Relaxed structures: Fm-3m Au(111) on Pm-3m Mg3NF3(100)

12 cells of Au(111) on 5 of Mg3NF3(100), with [10-1] along [011]; the film is strained by +1.7% and −2.1% in the plane and +0.3% along its normal. The learned potential PET-MAD placed the film on the substrate, for up to three pairs of terminations. DFT then relaxed up to 6 Å on each side of the interface, with the rest of the substrate held and the rest of the film rigid, and the same atoms of each slab alone.

The interface (Au60F75Mg75N25), relaxed in r2SCAN+rVV10:
235
Lattice="4.1812 4.1812 0 -12.5437 8.3625 0 0 0 44.8" pbc="T T F"
F -0.005 2.088 6.792
F -2.097 4.179 6.791
F 2.084 4.179 6.791
F -8.367 6.27 6.792
F -4.186 6.27 6.792
F -0.005 6.27 6.792
F -10.459 8.361 6.791
F -6.278 8.361 6.791
F -2.097 8.361 6.791
F -8.367 10.451 6.792
Mg -2.094 2.087 6.86
Mg 2.087 2.087 6.86
Mg -6.276 6.268 6.86
Mg -2.094 6.268 6.86
Mg -6.276 10.449 6.86
N -2.094 2.088 8.914
Mg -0.004 2.087 8.888
N 2.087 2.088 8.914
F -4.185 4.179 8.925
Mg -2.096 4.179 8.886
F -0.003 4.179 8.925
Mg 2.085 4.179 8.886
F 4.178 4.179 8.925
Mg -8.366 6.269 8.888
N -6.275 6.269 8.914
Mg -4.185 6.269 8.888
N -2.094 6.269 8.914
Mg -0.003 6.269 8.888
Mg -10.458 8.36 8.886
F -8.366 8.361 8.925
Mg -6.277 8.36 8.886
F -4.185 8.361 8.925
Mg -2.096 8.36 8.886
Mg -8.366 10.45 8.888
N -6.275 10.451 8.914
Mg -2.092 2.089 11.005
F -0.002 2.089 11.005
Mg 2.089 2.089 11.005
F -2.094 4.18 11.006
F 2.087 4.18 11.006
F -8.365 6.271 11.005
Mg -6.273 6.271 11.005
F -4.183 6.271 11.005
Mg -2.092 6.271 11.005
F -0.002 6.271 11.005
F -10.457 8.361 11.006
F -6.276 8.361 11.006
F -2.094 8.361 11.006
F -8.365 10.452 11.005
Mg -6.273 10.452 11.005
F 0 0 13.101
N -2.091 2.091 13.101
Mg 0 2.091 13.101
N 2.091 2.091 13.101
Mg -6.272 4.181 13.101
F -4.181 4.181 13.101
Mg -2.091 4.181 13.101
F 0 4.181 13.101
Mg 2.091 4.181 13.101
Mg -8.362 6.272 13.101
N -6.272 6.272 13.101
Mg -4.181 6.272 13.101
N -2.091 6.272 13.101
Mg 0 6.272 13.101
Mg -10.453 8.363 13.101
F -8.362 8.363 13.101
Mg -6.272 8.363 13.101
F -4.181 8.363 13.101
Mg -8.362 10.453 13.101
N -6.272 10.453 13.101
Mg -2.091 2.091 15.191
F 0 2.091 15.191
Mg 2.091 2.091 15.191
F -6.272 4.181 15.191
F -2.091 4.181 15.191
F 2.091 4.181 15.191
F -8.362 6.272 15.191
Mg -6.272 6.272 15.191
F -4.181 6.272 15.191
Mg -2.091 6.272 15.191
F 0 6.272 15.191
F -10.453 8.363 15.191
F -6.272 8.363 15.191
F -8.362 10.453 15.191
Mg -6.272 10.453 15.191
F 0 0 17.282
N -2.091 2.091 17.282
Mg 0 2.091 17.282
N 2.091 2.091 17.282
Mg -6.272 4.181 17.282
F -4.181 4.181 17.282
Mg -2.091 4.181 17.282
F 0 4.181 17.282
Mg 2.091 4.181 17.282
Mg -8.362 6.272 17.282
N -6.272 6.272 17.282
Mg -4.181 6.272 17.282
N -2.091 6.272 17.282
Mg 0 6.272 17.282
Mg -10.453 8.363 17.282
F -8.362 8.363 17.282
Mg -6.272 8.363 17.282
F -4.181 8.363 17.282
Mg -8.362 10.453 17.282
N -6.272 10.453 17.282
Mg -2.091 2.091 19.372
F 0 2.091 19.372
Mg 2.091 2.091 19.372
F -6.272 4.181 19.372
F -2.091 4.181 19.372
F 2.091 4.181 19.372
F -8.362 6.272 19.372
Mg -6.272 6.272 19.372
F -4.181 6.272 19.372
Mg -2.091 6.272 19.372
F 0 6.272 19.372
F -10.453 8.363 19.372
F -6.272 8.363 19.372
F -8.362 10.453 19.372
Mg -6.272 10.453 19.372
F 0.001 -0.001 21.469
N -2.093 2.094 21.471
Mg 0 2.091 21.474
Mg -6.271 4.18 21.471
F -4.183 4.183 21.471
Mg -2.091 4.183 21.477
F -0.001 4.182 21.468
Mg 2.091 4.181 21.474
Mg -8.364 6.273 21.471
N -6.272 6.272 21.47
Mg -4.18 6.271 21.471
N -2.091 6.273 21.47
Mg -0.001 6.272 21.477
Mg -10.453 8.361 21.477
F -8.361 8.361 21.472
Mg -6.272 8.364 21.471
F -4.181 8.363 21.471
N -10.45 10.45 21.471
Mg -8.361 10.453 21.477
N -6.271 10.452 21.471
Mg -2.08 2.081 23.559
F 0.001 2.091 23.559
Mg 2.081 2.101 23.56
F -2.096 4.204 23.587
F 2.091 4.181 23.559
F -8.373 6.278 23.576
Mg -6.271 6.274 23.552
F -4.171 6.268 23.577
Mg -2.098 6.279 23.564
F -0.022 6.277 23.586
F -10.446 8.341 23.588
F -6.277 8.373 23.577
F -2.086 8.352 23.575
F -8.34 10.446 23.589
Mg -6.264 10.445 23.565
F -4.181 8.362 25.528
N -2.084 2.085 25.642
N 2.084 2.098 25.646
F -4.18 4.181 25.58
F -0.013 4.195 25.575
N -6.272 6.272 25.636
F -8.363 8.364 25.581
F -8.349 12.531 25.572
Mg 0 2.092 25.732
Mg -6.274 4.202 25.705
Mg -2.089 4.167 25.709
Mg 2.093 4.183 25.731
Mg -8.341 6.27 25.708
Mg -4.201 6.275 25.713
N -2.101 6.283 25.706
Mg 0.014 6.27 25.707
Mg -6.268 8.342 25.715
Mg -10.456 8.375 25.707
N -6.259 10.442 25.709
Mg -8.375 10.455 25.711
Au -2.359 6.586 28.111
Au -5.928 10.154 28.115
Au -7.269 5.247 28.407
Au -5.183 7.327 28.423
Au -1.006 1.061 28.457
Au 1.077 3.157 28.452
Au -1.698 3.825 28.522
Au -4.484 4.538 28.521
Au 0.412 5.939 28.513
Au -7.98 8.033 28.521
Au -10.77 8.753 28.514
Au -8.695 10.83 28.517
Au -4.723 8.98 30.743
Au -1.236 5.491 30.835
Au -3.976 6.195 30.807
Au -9.579 7.523 30.836
Au -1.951 8.228 30.806
Au -7.45 9.648 30.834
Au -0.502 2.679 30.877
Au -3.314 3.381 30.895
Au 1.57 4.755 30.875
Au -6.771 6.84 30.872
Au -12.367 8.257 30.872
Au -10.254 10.327 30.904
Au 0.698 1.493 33.214
Au -2.089 2.19 33.214
Au 2.789 3.583 33.214
Au 0.001 4.28 33.214
Au -2.786 4.977 33.214
Au -5.574 5.674 33.214
Au -8.361 6.371 33.214
Au -0.696 7.068 33.214
Au -3.483 7.764 33.214
Au -6.271 8.461 33.214
Au -9.058 9.158 33.214
Au -6.967 11.249 33.214
Au -0.921 1.019 35.593
Au 1.169 3.109 35.593
Au -1.618 3.806 35.593
Au -4.406 4.503 35.593
Au -7.193 5.2 35.593
Au 0.472 5.897 35.593
Au -2.315 6.593 35.593
Au -5.103 7.29 35.593
Au -7.89 7.987 35.593
Au -10.678 8.684 35.593
Au -5.8 10.078 35.593
Au -8.587 10.775 35.593
Au -0.45 2.642 38.03
Au -3.237 3.338 38.03
Au -6.025 4.035 38.03
Au 1.641 4.732 38.03
Au -1.147 5.429 38.03
Au -3.934 6.126 38.03
Au -6.722 6.823 38.03
Au -9.509 7.52 38.03
Au -12.297 8.216 38.03
Au -4.631 8.913 38.03
Au -7.419 9.61 38.03
Au -10.206 10.307 38.03

The strained slab of Fm-3m Au(111) alone (Au60), relaxed in r2SCAN+rVV10:
60
Lattice="4.1812 4.1812 0 -12.5437 8.3625 0 0 0 23.04" pbc="T T F"
Au -4.488 4.561 6.749
Au -7.275 5.257 6.747
Au 0.391 5.955 6.75
Au -2.397 6.652 6.749
Au -5.184 7.349 6.747
Au -7.971 8.045 6.749
Au -10.759 8.742 6.75
Au -5.88 10.136 6.748
Au -8.668 10.832 6.75
Au -1.003 1.077 6.75
Au 1.088 3.167 6.75
Au -1.7 3.864 6.75
Au -0.524 2.679 9.16
Au -3.312 3.376 9.16
Au -6.1 4.073 9.16
Au 1.566 4.769 9.16
Au -1.222 5.467 9.16
Au -4.009 6.164 9.16
Au -6.795 6.859 9.16
Au -9.583 7.556 9.16
Au -12.371 8.254 9.161
Au -4.705 8.951 9.16
Au -7.492 9.647 9.16
Au -10.28 10.344 9.16
Au 0.661 1.496 11.526
Au -2.127 2.193 11.526
Au 2.752 3.587 11.526
Au -0.036 4.284 11.526
Au -2.823 4.98 11.526
Au -5.611 5.677 11.526
Au -8.398 6.374 11.526
Au -0.733 7.071 11.526
Au -3.52 7.768 11.526
Au -6.308 8.465 11.526
Au -9.095 9.162 11.526
Au -7.005 11.252 11.526
Au -0.959 1.022 13.905
Au 1.132 3.113 13.905
Au -1.655 3.809 13.905
Au -4.443 4.506 13.905
Au -7.23 5.203 13.905
Au 0.435 5.9 13.905
Au -2.352 6.597 13.905
Au -5.14 7.294 13.905
Au -7.927 7.991 13.905
Au -10.715 8.688 13.905
Au -5.837 10.081 13.905
Au -8.624 10.778 13.905
Au -0.487 2.645 16.342
Au -3.275 3.342 16.342
Au 1.604 4.736 16.342
Au -1.184 5.432 16.342
Au -3.971 6.129 16.342
Au -6.759 6.826 16.342
Au -9.546 7.523 16.342
Au -1.881 8.22 16.342
Au -4.668 8.917 16.342
Au -7.456 9.614 16.342
Au -10.243 10.31 16.342
Au -8.153 12.401 16.342

The interface (Au60F75Mg75N25), relaxed in r2SCAN+rVV10:
235
Lattice="4.1812 4.1812 0 -12.5437 8.3625 0 0 0 44.8" pbc="T T F"
F -4.186 4.178 6.607
F -0.004 4.178 6.607
F 4.177 4.178 6.607
F -8.367 8.36 6.607
F -4.186 8.36 6.607
Mg -0.005 2.087 6.817
Mg -2.096 4.178 6.818
Mg 2.086 4.178 6.818
Mg -8.368 6.269 6.817
Mg -4.186 6.269 6.817
Mg -0.005 6.269 6.817
Mg -10.458 8.359 6.818
Mg -6.277 8.359 6.818
Mg -2.096 8.359 6.818
Mg -8.368 10.45 6.817
N -2.096 2.088 6.856
N 2.085 2.088 6.856
N -6.277 6.269 6.856
N -2.096 6.269 6.856
N -6.277 10.45 6.856
Mg -2.095 2.088 8.948
Mg 2.087 2.088 8.948
Mg -6.276 6.269 8.948
Mg -2.095 6.269 8.948
Mg -6.276 10.45 8.948
F -0.003 2.087 8.954
F -2.095 4.179 8.955
F 2.086 4.179 8.955
F -8.366 6.269 8.954
F -4.184 6.269 8.954
F -0.003 6.269 8.954
F -10.458 8.36 8.955
F -6.277 8.36 8.955
F -2.095 8.36 8.955
F -8.366 10.45 8.954
Mg -0.001 2.089 11.05
Mg -2.091 4.18 11.049
Mg 2.091 4.18 11.049
Mg -8.363 6.27 11.05
Mg -4.182 6.27 11.05
Mg -0.001 6.27 11.05
Mg -10.453 8.361 11.049
Mg -6.272 8.361 11.049
Mg -2.091 8.361 11.049
Mg -8.363 10.451 11.05
F 0 0 11.061
N -2.091 2.09 11.057
N 2.09 2.09 11.057
F -4.182 4.181 11.061
F 0 4.181 11.061
N -6.272 6.271 11.057
N -2.091 6.271 11.057
F -8.363 8.362 11.061
F -4.182 8.362 11.061
N -6.272 10.452 11.057
Mg -2.091 2.091 13.152
F 0 2.091 13.152
Mg 2.091 2.091 13.152
F -6.272 4.181 13.152
F -2.091 4.181 13.152
F 2.091 4.181 13.152
F -8.362 6.272 13.152
Mg -6.272 6.272 13.152
F -4.181 6.272 13.152
Mg -2.091 6.272 13.152
F 0 6.272 13.152
F -10.453 8.363 13.152
F -6.272 8.363 13.152
F -8.362 10.453 13.152
Mg -6.272 10.453 13.152
F 0 0 15.242
N -2.091 2.091 15.242
Mg 0 2.091 15.242
N 2.091 2.091 15.242
Mg -6.272 4.181 15.242
F -4.181 4.181 15.242
Mg -2.091 4.181 15.242
F 0 4.181 15.242
Mg 2.091 4.181 15.242
Mg -8.362 6.272 15.242
N -6.272 6.272 15.242
Mg -4.181 6.272 15.242
N -2.091 6.272 15.242
Mg 0 6.272 15.242
Mg -10.453 8.363 15.242
F -8.362 8.363 15.242
Mg -6.272 8.363 15.242
F -4.181 8.363 15.242
Mg -8.362 10.453 15.242
N -6.272 10.453 15.242
Mg -2.091 2.091 17.333
F 0 2.091 17.333
Mg 2.091 2.091 17.333
F -6.272 4.181 17.333
F -2.091 4.181 17.333
F 2.091 4.181 17.333
F -8.362 6.272 17.333
Mg -6.272 6.272 17.333
F -4.181 6.272 17.333
Mg -2.091 6.272 17.333
F 0 6.272 17.333
F -10.453 8.363 17.333
F -6.272 8.363 17.333
F -8.362 10.453 17.333
Mg -6.272 10.453 17.333
F 0 0 19.423
N -2.091 2.091 19.423
Mg 0 2.091 19.423
N 2.091 2.091 19.423
Mg -6.272 4.181 19.423
F -4.181 4.181 19.423
Mg -2.091 4.181 19.423
F 0 4.181 19.423
Mg 2.091 4.181 19.423
Mg -8.362 6.272 19.423
N -6.272 6.272 19.423
Mg -4.181 6.272 19.423
N -2.091 6.272 19.423
Mg 0 6.272 19.423
Mg -10.453 8.363 19.423
F -8.362 8.363 19.423
Mg -6.272 8.363 19.423
F -4.181 8.363 19.423
Mg -8.362 10.453 19.423
N -6.272 10.453 19.423
Mg -2.091 2.091 21.524
F 0.001 2.091 21.523
Mg 2.091 2.092 21.524
F -6.272 4.183 21.522
F -2.09 4.181 21.522
F 2.091 4.181 21.522
F -8.363 6.273 21.523
Mg -6.272 6.272 21.524
F -4.182 6.273 21.523
Mg -2.09 6.273 21.524
F 0.001 6.272 21.522
F -10.452 8.362 21.523
F -6.271 8.363 21.523
F -8.361 10.452 21.523
Mg -6.271 10.453 21.524
F 0.001 -0.001 23.602
N -2.09 2.09 23.62
Mg 0.001 2.092 23.636
N 2.093 2.091 23.619
Mg -6.272 4.181 23.636
F -4.182 4.182 23.599
Mg -2.09 4.182 23.636
F 0.002 4.182 23.6
Mg 2.092 4.182 23.637
Mg -8.362 6.274 23.636
N -6.273 6.273 23.621
Mg -4.18 6.272 23.636
N -2.09 6.274 23.618
Mg 0.001 6.273 23.638
Mg -10.453 8.363 23.635
F -8.361 8.363 23.601
Mg -6.27 8.364 23.636
F -4.182 8.365 23.601
Mg -8.362 10.453 23.636
N -6.271 10.453 23.621
Mg -2.088 2.095 25.694
F 0.005 2.089 25.714
Mg 2.09 2.089 25.691
F -2.089 4.185 25.709
F 2.098 4.18 25.728
F -8.36 6.28 25.73
Mg -6.266 6.271 25.693
F -4.182 6.275 25.713
Mg -2.092 6.27 25.691
F -0.001 6.274 25.726
F -10.452 8.362 25.718
F -6.269 8.366 25.727
F -2.098 8.361 25.724
F -8.364 10.446 25.726
Mg -6.273 10.457 25.694
Au -4.588 3.258 28.53
Au 3.073 3.96 28.528
Au 0.283 4.65 28.527
Au -8.073 6.734 28.538
Au -3.191 8.128 28.528
Au -5.987 8.834 28.539
Au -8.778 9.534 28.534
Au 0.986 1.861 28.558
Au -1.806 2.561 28.589
Au -2.501 5.352 28.562
Au -5.294 6.048 28.566
Au -10.856 7.433 28.553
Au -7.591 8.341 30.946
Au -0.618 1.366 30.965
Au 1.469 3.469 30.951
Au -1.309 4.162 30.968
Au -4.102 4.849 30.961
Au -6.894 5.554 30.955
Au 0.768 6.25 30.962
Au -2.014 6.952 30.953
Au -4.796 7.648 30.956
Au -10.372 9.041 30.958
Au -5.502 10.43 30.951
Au -8.29 11.133 30.951
Au -0.112 2.975 33.322
Au -2.9 3.672 33.322
Au -5.687 4.369 33.322
Au 1.978 5.066 33.322
Au -0.809 5.763 33.322
Au -3.597 6.46 33.322
Au -6.384 7.157 33.322
Au -9.172 7.854 33.322
Au -11.959 8.55 33.322
Au -4.294 9.247 33.322
Au -7.081 9.944 33.322
Au -9.869 10.641 33.322
Au 1.055 1.804 35.701
Au -1.732 2.501 35.701
Au -4.519 3.198 35.701
Au 3.146 3.895 35.701
Au 0.359 4.592 35.701
Au -2.429 5.289 35.701
Au -5.216 5.986 35.701
Au -8.004 6.683 35.701
Au -10.791 7.379 35.701
Au -3.126 8.076 35.701
Au -5.913 8.773 35.701
Au -8.701 9.47 35.701
Au -0.564 1.337 38.139
Au 1.527 3.427 38.139
Au -1.261 4.124 38.139
Au -4.048 4.821 38.139
Au -6.835 5.518 38.139
Au 0.83 6.215 38.139
Au -1.957 6.912 38.139
Au -4.745 7.609 38.139
Au -7.532 8.305 38.139
Au -10.32 9.002 38.139
Au -5.442 10.396 38.139
Au -8.229 11.093 38.139
